Relaxed point defects in RbBiO3 (R-3)

Each is one defect in a periodic cell, named by the atoms that it adds and removes. Nearby atoms may have rearranged, and its site needn't be the most stable one. Unless it was free, the lattice is the bulk crystal's, which may come from another functional.

Bi in place of one O atom (Bi13O35Rb12, charge +4, atomic moments summing to 0.8 μB), loosely relaxed in r2SCAN:
60
Lattice="-2.8683 -8.2801 6.4497 -8.6049 1.656 6.4497 -8.6049 -1.656 -6.4497" pbc="T T T"
O -10.647 -1.361 -4.628
Bi -8.923 -1.797 -3.575
O -12.652 -1.178 -2.138
O -8.905 -3.205 -2.028
O -9.81 -6.163 -1.934
O -4.285 -0.544 -1.598
Rb -11.58 -3.359 -0.648
Rb -5.819 -3.462 -0.533
Rb -2.744 -2.045 0.47
Rb -8.833 -1.797 0.523
Rb -11.326 -6.558 0.586
Rb -14.297 -1.545 0.698
O -13.856 -6.635 1.83
O -16.919 -1.787 1.795
O -5.245 -1.592 1.84
O -4.507 -4.596 1.907
O -15.944 -4.432 1.891
O -13.073 -3.69 1.892
O -7.406 0.31 1.911
O -10.332 -8.883 2.038
O -10.26 -4.448 2.004
O -7.387 -3.623 2.009
O -11.019 -1.605 2.009
O -8.264 -6.556 2.161
Bi -14.37 -8.182 3.125
Bi -14.302 -4.92 3.077
Bi -2.798 -5.049 3.162
Bi -5.666 -3.406 3.213
Bi -8.691 -8.223 3.314
Bi -8.621 -4.812 3.269
Bi -17.173 -3.374 3.265
Bi -11.505 -3.258 3.262
Bi -5.756 -0.079 3.255
Bi -11.486 0.011 3.252
O -12.576 -8.641 4.198
O -14.89 -6.568 4.337
O -12.698 -4.564 4.416
O -4.016 -3.856 4.438
O -15.483 -3.753 4.435
O -12.146 -1.611 4.435
O -3.151 -6.65 4.522
O -6.921 -4.594 4.472
O -9.804 -3.604 4.521
O -5.984 -1.74 4.475
O -9.855 0.402 4.527
O -6.965 1.07 4.496
O -9.051 -6.642 4.89
Rb -17.273 -6.677 5.795
Rb -5.503 -6.525 5.796
Rb -8.376 -1.568 5.803
Rb -11.791 -6.549 5.951
Bi -8.57 -8.167 6.58
Rb -14.564 -5.002 7.042
Rb -8.667 -4.626 6.974
O -7.605 -7.067 8.16
O -10.924 -5.096 8.426
O -10.15 -2.248 8.387
O -15.96 -7.651 8.522
O -13.192 -6.939 8.512
Bi -11.488 -6.66 9.719

Bi in place of one O atom (Bi13O35Rb12, charge +6, atomic moments summing to 0.9 μB), loosely relaxed in r2SCAN:
60
Lattice="-2.8683 -8.2801 6.4497 -8.6049 1.656 6.4497 -8.6049 -1.656 -6.4497" pbc="T T T"
O -10.554 -1.31 -4.614
Bi -8.902 -1.86 -3.475
O -9.042 -3.294 -1.995
O -12.529 -1.159 -1.985
O -9.888 -6.227 -1.931
O -4.749 -0.844 -1.317
Rb -11.656 -3.522 -0.679
Rb -5.706 -3.55 -0.65
Rb -8.951 -1.627 0.325
Rb -2.681 -1.982 0.384
Bi -5.725 0.05 0.441
Rb -11.271 -6.736 0.678
Rb -14.232 -1.355 0.867
O -10.325 -4.285 1.73
O -11.238 -1.638 1.715
O -4.501 -4.612 1.842
O -13.207 -3.72 1.814
O -7.31 -3.391 1.816
O -16.88 -1.793 1.847
O -13.847 -6.626 1.857
O -16.061 -4.527 1.92
O -5.058 -1.536 1.951
O -7.293 0.16 2.025
O -8.612 -6.502 2.229
O -9.969 -9.171 2.52
Bi -8.656 -4.525 2.918
Bi -11.279 -0.054 3.013
Bi -2.821 -5.077 3.137
Bi -14.384 -4.933 3.076
Bi -5.63 -3.421 3.147
Bi -11.625 -3.242 3.105
Bi -14.297 -8.171 3.172
Bi -17.247 -3.422 3.286
Bi -8.574 -8.089 3.539
Bi -5.633 -0.09 3.467
O -12.46 -8.597 4.195
O -7.016 -4.708 4.18
O -9.852 -3.537 4.3
O -12.072 -1.512 4.268
O -3.267 -6.693 4.449
O -14.765 -6.576 4.413
O -12.785 -4.397 4.387
O -4.115 -3.998 4.444
O -9.847 0.436 4.439
O -15.584 -3.84 4.471
O -5.984 -1.832 4.508
O -6.953 1.063 4.57
O -9.208 -6.942 5.185
Rb -17.188 -6.63 5.743
Rb -11.828 -6.381 5.843
Rb -5.568 -6.412 5.819
Rb -8.358 -1.514 5.837
Rb -8.689 -4.61 6.787
Rb -14.606 -5.018 7.133
O -12.911 -7.136 8.282
O -7.597 -7.008 8.368
O -10.807 -5.116 8.424
O -10.229 -2.194 8.396
O -15.722 -7.201 8.742
Bi -11.397 -6.658 9.696

Bi in place of one Rb atom (Bi13O36Rb11, charge +2), loosely relaxed in r2SCAN:
60
Lattice="-2.8683 -8.2801 6.4497 -8.6049 1.656 6.4497 -8.6049 -1.656 -6.4497" pbc="T T T"
O -10.315 -1.214 -4.383
Bi -8.62 -1.631 -3.143
O -9.754 -6.322 -2.027
O -12.688 -1.264 -1.962
O -9.063 -3.295 -1.86
O -6.954 -1.226 -1.848
Rb -5.653 -3.3 -0.573
Rb -11.473 -3.272 -0.522
Rb -11.47 -6.667 0.499
Rb -14.444 -1.686 0.55
Rb -2.797 -1.606 0.569
Bi -8.558 -1.676 1.095
O -10.261 -4.603 1.947
O -15.994 -4.44 1.933
O -5.227 -1.677 1.935
O -8.006 -6.675 2.001
O -13.844 -6.633 1.965
O -4.603 -4.579 1.96
O -13.047 -3.607 1.977
O -13.175 0.307 2.016
O -10.264 -8.638 2.081
O -7.58 -3.339 2.055
O -10.472 -1.702 2.082
O -16.76 -1.623 2.051
O -7.648 0.01 2.08
Bi -2.823 -4.972 3.127
Bi -14.326 -4.934 3.131
Bi -8.581 -5.021 3.161
Bi -11.449 0.015 3.174
Bi -5.688 -0.019 3.176
Bi -8.592 -8.311 3.335
Bi -14.346 -8.24 3.32
Bi -11.408 -3.406 3.287
Bi -17.185 -3.288 3.315
Bi -5.641 -3.277 3.274
O -6.842 -4.646 4.297
O -11.962 -1.669 4.327
O -3.442 -6.561 4.418
O -14.904 -6.546 4.433
O -12.625 -4.683 4.422
O -3.917 -3.645 4.407
O -6.861 -8.709 4.485
O -9.031 -6.595 4.5
O -9.706 -3.767 4.474
O -15.434 -3.68 4.452
O -6.207 -1.629 4.472
O -9.818 0.405 4.489
O -12.677 -8.685 4.589
Rb -11.38 -6.648 5.911
Rb -5.767 -6.622 5.947
Rb -8.619 -1.646 5.911
Rb -17.198 -6.666 5.957
Rb -14.288 -5.003 6.896
Rb -8.534 -4.88 6.998
O -13.125 -7.034 8.392
O -7.447 -6.985 8.437
O -10.929 -5.066 8.403
O -10.234 -2.042 8.408
Bi -11.527 -6.598 9.733
O -9.749 -6.971 10.763

One interstitial Rb atom (Bi28O84Rb29, charge +1), relaxed in r2SCAN:
141
Lattice="11.4732 9.9361 0 -2.8683 14.9042 0 2.8683 8.2801 12.8993" pbc="T T T"
Rb 2.856 8.292 0.498
Rb 8.623 8.289 0.495
Rb 5.729 13.238 0.498
Rb 0.015 13.276 0.506
Rb 2.848 18.236 0.497
Rb 8.594 18.208 0.497
Rb 0.009 3.32 0.585
O 4.07 10.37 1.869
O 1.168 11.193 1.885
O 3.328 13.286 1.873
O 1.137 5.379 1.992
O 4.06 6.309 1.995
O 0.512 8.237 1.977
O 6.289 8.271 1.987
O 9.761 10.317 1.996
O 6.963 11.255 1.971
O 9.135 13.224 1.993
O 1.128 15.347 1.975
O 6.858 15.289 1.996
O -1.665 16.21 1.994
O 4.048 16.249 1.993
O 9.778 16.215 1.993
O 0.523 18.225 1.993
O 6.274 18.199 2.005
O 9.727 20.242 1.995
O 3.999 20.268 2.004
O 6.929 21.204 2.009
O 9.16 23.158 2.007
Bi -0.003 9.922 3.14
Bi 5.749 9.973 3.132
Bi 2.859 11.612 3.09
Bi 2.841 14.935 3.141
Bi 2.862 5.006 3.169
Bi 8.59 14.906 3.166
Bi 5.733 19.889 3.172
Bi 8.618 24.847 3.174
Bi -0.024 6.628 3.291
Bi 5.732 6.661 3.288
Bi 8.62 11.595 3.289
Bi -0.006 16.602 3.294
Bi 5.722 16.568 3.29
Bi 8.619 21.532 3.294
O 1.755 10.247 4.34
O 4.596 11.332 4.334
O 2.251 13.252 4.348
O 5.165 8.378 4.431
O 4.514 15.229 4.443
O 10.383 21.158 4.445
O 1.686 6.228 4.476
O 7.394 10.311 4.461
O 10.324 11.19 4.478
O 8.117 13.278 4.473
O -1.219 15.341 4.491
O 10.257 15.27 4.469
O 7.423 16.139 4.483
O 1.717 16.184 4.47
O -0.514 18.285 4.474
O 5.211 18.256 4.474
O 10.934 18.26 4.464
O 1.646 20.306 4.485
O 7.406 20.253 4.479
O 4.579 21.163 4.472
O 8.146 23.219 4.493
Rb 2.867 8.13 5.935
Rb 11.473 13.241 5.913
Rb -0.133 13.347 5.922
Rb 5.87 13.329 5.926
Rb 8.543 18.191 5.907
Rb 2.865 18.29 5.901
Rb 5.794 23.172 5.893
Rb 2.869 11.593 6.449
Rb 5.872 9.842 6.976
Rb 8.666 14.931 6.992
Rb 2.872 15.056 6.965
Rb 0.003 19.8 6.996
Rb 11.339 19.796 6.972
Rb 5.736 19.882 6.984
Rb 8.547 24.855 7.005
O 9.804 12.87 8.419
O 6.274 14.864 8.434
O 12.001 14.867 8.423
O 4.05 16.961 8.423
O 9.787 16.984 8.415
O 1.222 17.786 8.415
O 6.953 17.854 8.43
O 3.382 19.806 8.425
O 9.094 19.846 8.426
O 1.15 21.906 8.429
O 6.885 21.933 8.421
O 4.086 22.751 8.408
O 9.816 22.813 8.438
O 6.194 24.808 8.406
O 9.762 26.864 8.427
O 6.828 11.967 8.454
O 0.572 14.81 8.468
O 12.696 17.896 8.456
O 3.489 9.935 8.551
O 1.143 11.856 8.564
O 3.984 12.94 8.558
Bi 5.76 16.56 9.607
Bi 11.489 16.555 9.606
Bi 2.874 21.489 9.605
Bi 8.589 21.529 9.61
Bi 5.723 26.496 9.605
Bi 11.477 26.462 9.612
Bi 2.874 18.181 9.731
Bi 8.62 18.217 9.733
Bi 5.723 23.18 9.724
Bi 8.608 28.138 9.725
Bi 2.896 8.253 9.758
Bi 2.879 11.575 9.809
Bi 5.74 13.266 9.759
Bi 11.462 23.151 9.767
O 7.485 12.884 10.904
O 10.936 14.925 10.892
O 5.225 14.95 10.922
O 1.677 16.879 10.905
O 7.432 16.909 10.906
O 13.162 16.874 10.904
O 4.599 17.808 10.908
O 10.352 17.834 10.901
O 2.346 19.867 10.907
O 8.075 19.9 10.905
O 4.533 21.881 10.904
O 10.248 21.868 10.926
O 1.74 22.743 10.925
O 7.449 22.807 10.902
O 5.181 24.869 10.892
O 10.922 24.852 10.912
O 7.413 26.824 10.89
O 10.341 27.759 10.896
O 2.408 9.902 11.026
O 4.571 11.993 11.014
O 1.669 12.819 11.028
Rb 5.727 19.867 12.313
Rb 2.881 14.896 12.402
Rb 8.616 14.917 12.403
Rb 11.48 19.885 12.399
Rb 2.853 24.815 12.393
Rb 8.588 24.834 12.403
Rb 11.493 29.792 12.401

One Rb vacancy (Bi28O84Rb27, charge -1), loosely relaxed in r2SCAN:
139
Lattice="11.4732 9.9361 0 -2.8683 14.9042 0 2.8683 8.2801 12.8993" pbc="T T T"
Rb -0.019 3.342 0.501
Rb 8.597 8.247 0.497
Rb 2.873 8.278 0.515
Rb 0.04 13.251 0.497
Rb 5.733 13.26 0.529
Rb 2.883 18.215 0.53
Rb 8.598 18.202 0.529
O 9.743 10.311 1.91
O -1.672 16.216 1.91
O 9.15 23.149 1.907
O 1.161 5.354 1.984
O 4.094 6.286 1.995
O 0.539 8.213 1.992
O 6.262 8.255 1.984
O 3.988 10.33 1.995
O 1.201 11.221 1.982
O 6.904 11.219 1.954
O 3.397 13.225 2.019
O 9.11 13.208 1.959
O 1.151 15.312 1.962
O 6.874 15.285 2.019
O 4.063 16.211 2.022
O 9.799 16.193 2.013
O 0.538 18.219 1.959
O 6.272 18.179 2.018
O 9.786 20.233 1.951
O 4.029 20.256 2.012
O 6.96 21.151 1.956
Bi 8.608 24.838 3.086
Bi 2.892 4.994 3.161
Bi 0.023 9.9 3.156
Bi 5.708 9.936 3.16
Bi 8.581 11.562 3.228
Bi 2.844 14.91 3.184
Bi 8.61 14.876 3.179
Bi -0.009 16.595 3.231
Bi 5.764 19.887 3.178
Bi 8.651 21.516 3.224
Bi 0.009 6.587 3.305
Bi 5.769 6.642 3.305
Bi 2.843 11.599 3.307
Bi 5.736 16.559 3.319
O 1.698 10.229 4.45
O 7.395 10.264 4.429
O 10.272 11.125 4.393
O 8.046 13.237 4.432
O -1.234 15.349 4.394
O 1.702 16.211 4.441
O -0.542 18.273 4.429
O 7.466 20.219 4.431
O 10.37 21.137 4.424
O 8.185 23.197 4.392
O 1.765 6.278 4.453
O 5.163 8.317 4.453
O 4.587 11.236 4.466
O 2.224 13.283 4.457
O 10.332 15.143 4.45
O 4.522 15.256 4.491
O 7.477 16.16 4.485
O 10.922 18.215 4.459
O 5.218 18.265 4.486
O 1.713 20.217 4.464
O 4.67 21.239 4.451
Rb 2.88 8.276 5.971
Rb 11.52 12.819 6.043
Rb 5.758 13.26 5.969
Rb -0.412 13.421 6.047
Rb 2.873 18.186 5.966
Rb 8.587 18.232 5.966
Rb 6.103 23.456 6.047
Rb 5.794 9.895 6.937
Rb 2.788 14.83 6.924
Rb 8.702 14.885 6.923
Rb -0.058 19.852 6.935
Rb 11.496 19.93 6.932
Rb 5.711 19.984 6.923
O 3.425 9.914 8.433
O 4.068 12.915 8.438
O 6.324 14.877 8.438
O 3.981 16.896 8.437
O 9.738 16.953 8.431
O 6.907 17.917 8.435
O 12.662 17.877 8.43
O 3.406 19.826 8.432
O 1.141 21.893 8.43
O 4.087 22.822 8.447
O 1.136 11.991 8.455
O 6.876 11.953 8.463
O 9.759 12.95 8.516
O 0.585 14.88 8.515
O 11.993 14.863 8.451
O 1.165 17.874 8.458
O 9.165 19.867 8.459
O 6.861 21.871 8.509
O 9.779 22.879 8.504
O 6.305 24.817 8.5
O 9.718 26.842 8.499
Bi 2.872 11.602 9.611
Bi 5.738 16.565 9.59
Bi 11.469 16.563 9.607
Bi 2.878 21.521 9.607
Bi 11.452 26.493 9.649
Bi 2.874 8.281 9.72
Bi 5.746 13.255 9.734
Bi 2.859 18.205 9.729
Bi 8.603 18.234 9.728
Bi 8.611 21.552 9.65
Bi 5.741 26.489 9.653
Bi 5.747 23.19 9.775
Bi 11.469 23.194 9.777
Bi 8.597 28.146 9.771
O 2.347 9.967 10.901
O 4.536 11.963 10.912
O 1.732 12.858 10.933
O 7.447 12.858 10.938
O 5.208 14.946 10.899
O 10.946 14.949 10.925
O 1.664 16.931 10.933
O 7.408 16.921 10.894
O 13.147 16.92 10.899
O 4.596 17.833 10.894
O 10.326 17.829 10.905
O 2.349 19.9 10.904
O 8.088 19.904 10.928
O 4.536 21.878 10.926
O 1.73 22.797 10.897
O 10.284 21.885 10.961
O 7.454 22.79 10.971
O 5.2 24.867 10.959
O 10.96 24.874 10.972
O 7.395 26.869 10.97
O 10.322 27.773 10.957
Rb 2.871 14.918 12.381
Rb 8.596 14.906 12.38
Rb 5.748 19.863 12.383
Rb 11.48 19.852 12.37
Rb 8.604 24.844 12.404
Rb 2.845 24.851 12.372
Rb 11.494 29.819 12.367

One interstitial O atom (Bi28O85Rb28, charge -2), relaxed in r2SCAN:
141
Lattice="11.4732 9.9361 0 -2.8683 14.9042 0 2.8683 8.2801 12.8993" pbc="T T T"
Rb 8.599 8.361 0.434
Rb 0.025 3.324 0.502
Rb 2.854 8.265 0.518
Rb 0.005 13.207 0.452
Rb 5.741 13.222 0.453
Rb 8.618 18.221 0.478
Rb 2.849 18.26 0.479
O 1.141 5.362 1.977
O 4.063 6.265 1.976
O 0.509 8.26 1.956
O 6.284 8.257 1.982
O 4.021 10.319 1.983
O 9.761 10.33 1.989
O 1.209 11.245 1.963
O 6.944 11.253 1.991
O 3.412 13.227 1.973
O 9.164 13.226 2.007
O 1.123 15.278 1.991
O 6.871 15.265 1.99
O -1.674 16.226 1.999
O 4.051 16.231 1.977
O 9.784 16.209 1.981
O 0.528 18.19 1.994
O 6.287 18.19 1.981
O 3.999 20.252 1.978
O 9.741 20.272 1.952
O 6.906 21.212 1.968
O 9.147 23.172 1.97
Bi -0.002 9.953 3.136
Bi 2.865 14.912 3.149
Bi 5.73 19.884 3.146
Bi 2.86 4.976 3.167
Bi 5.747 9.944 3.161
Bi 8.604 14.904 3.178
Bi 8.596 21.542 3.248
Bi 8.615 24.845 3.166
Bi -0.009 6.642 3.264
Bi 5.73 6.629 3.268
Bi 2.879 11.602 3.269
Bi 8.62 11.592 3.29
Bi 0 16.569 3.294
Bi 5.734 16.561 3.27
O 1.724 6.275 4.438
O 5.198 8.317 4.446
O 1.674 10.3 4.437
O 4.615 11.243 4.447
O 2.32 13.288 4.439
O 4.542 15.25 4.443
O 1.744 16.21 4.449
O 5.206 18.251 4.444
O 10.926 18.27 4.421
O 7.394 20.258 4.437
O 10.324 21.161 4.425
O 8.07 23.217 4.445
O 7.427 10.277 4.457
O 10.345 11.205 4.469
O 8.104 13.273 4.48
O -1.175 15.239 4.462
O 10.286 15.274 4.455
O 7.448 16.164 4.463
O -0.571 18.257 4.459
O 1.662 20.235 4.458
O 4.577 21.135 4.456
Rb 2.865 8.305 5.943
Rb 8.59 18.256 5.856
Rb 5.734 23.153 5.95
Rb 0.004 13.194 5.961
Rb 5.808 13.297 5.979
Rb 11.401 13.26 5.979
Rb 2.879 18.27 5.962
Rb 5.739 9.944 6.96
Rb 2.887 14.917 6.967
Rb 5.839 19.821 7.03
Rb 11.432 19.792 7.034
Rb -0.091 19.909 7.005
Rb 8.6 24.84 6.982
Rb 8.712 15.138 7.185
O 10.139 17.562 8.047
O 12.796 17.729 8.346
O 8.923 19.891 8.289
O 3.419 9.897 8.429
O 1.139 11.944 8.43
O 4.046 12.89 8.448
O 0.528 14.846 8.414
O 11.883 14.849 8.412
O 4.033 16.95 8.441
O 7.001 17.69 8.357
O 1.176 17.856 8.409
O 3.45 19.829 8.435
O 1.206 21.904 8.389
O 6.851 21.974 8.41
O 9.789 22.831 8.43
O 4.062 22.86 8.44
O 6.258 24.831 8.446
O 9.726 26.895 8.443
O 6.849 11.957 8.467
O 9.794 12.883 8.462
O 6.223 14.864 8.459
Bi 2.87 11.561 9.612
Bi 11.345 16.573 9.559
Bi 8.7 18.09 9.64
Bi 2.882 21.522 9.59
Bi 8.582 21.476 9.577
Bi 5.726 26.509 9.626
Bi 11.461 26.46 9.59
Bi 2.852 8.23 9.7
Bi 5.748 16.588 9.66
Bi 2.843 18.209 9.714
Bi 11.462 23.146 9.722
Bi 5.735 23.192 9.736
Bi 5.723 13.258 9.753
O 9.245 15.974 9.781
Bi 8.608 28.172 9.789
O 10.507 18.117 10.79
O 8.128 19.841 10.837
O 2.381 9.945 10.908
O 4.534 11.955 10.926
O 1.718 12.831 10.91
O 7.443 12.857 10.936
O 5.208 14.94 10.943
O 1.663 16.872 10.871
O 13.117 16.914 10.863
O 4.495 17.823 10.936
O 2.27 19.902 10.865
O 4.55 21.854 10.902
O 10.264 21.862 10.889
O 1.73 22.789 10.881
O 7.458 22.77 10.903
O 10.955 24.827 10.899
O 5.202 24.868 10.925
O 7.392 26.847 10.935
O 10.346 27.654 10.932
O 7.192 17.223 11.047
O 11.325 14.874 11.097
Rb 8.651 15 12.236
Rb 5.818 19.797 12.303
Rb 11.369 29.809 12.313
Rb 2.852 14.895 12.355
Rb 11.541 19.968 12.39
Rb 2.851 24.818 12.362
Rb 8.608 24.829 12.357
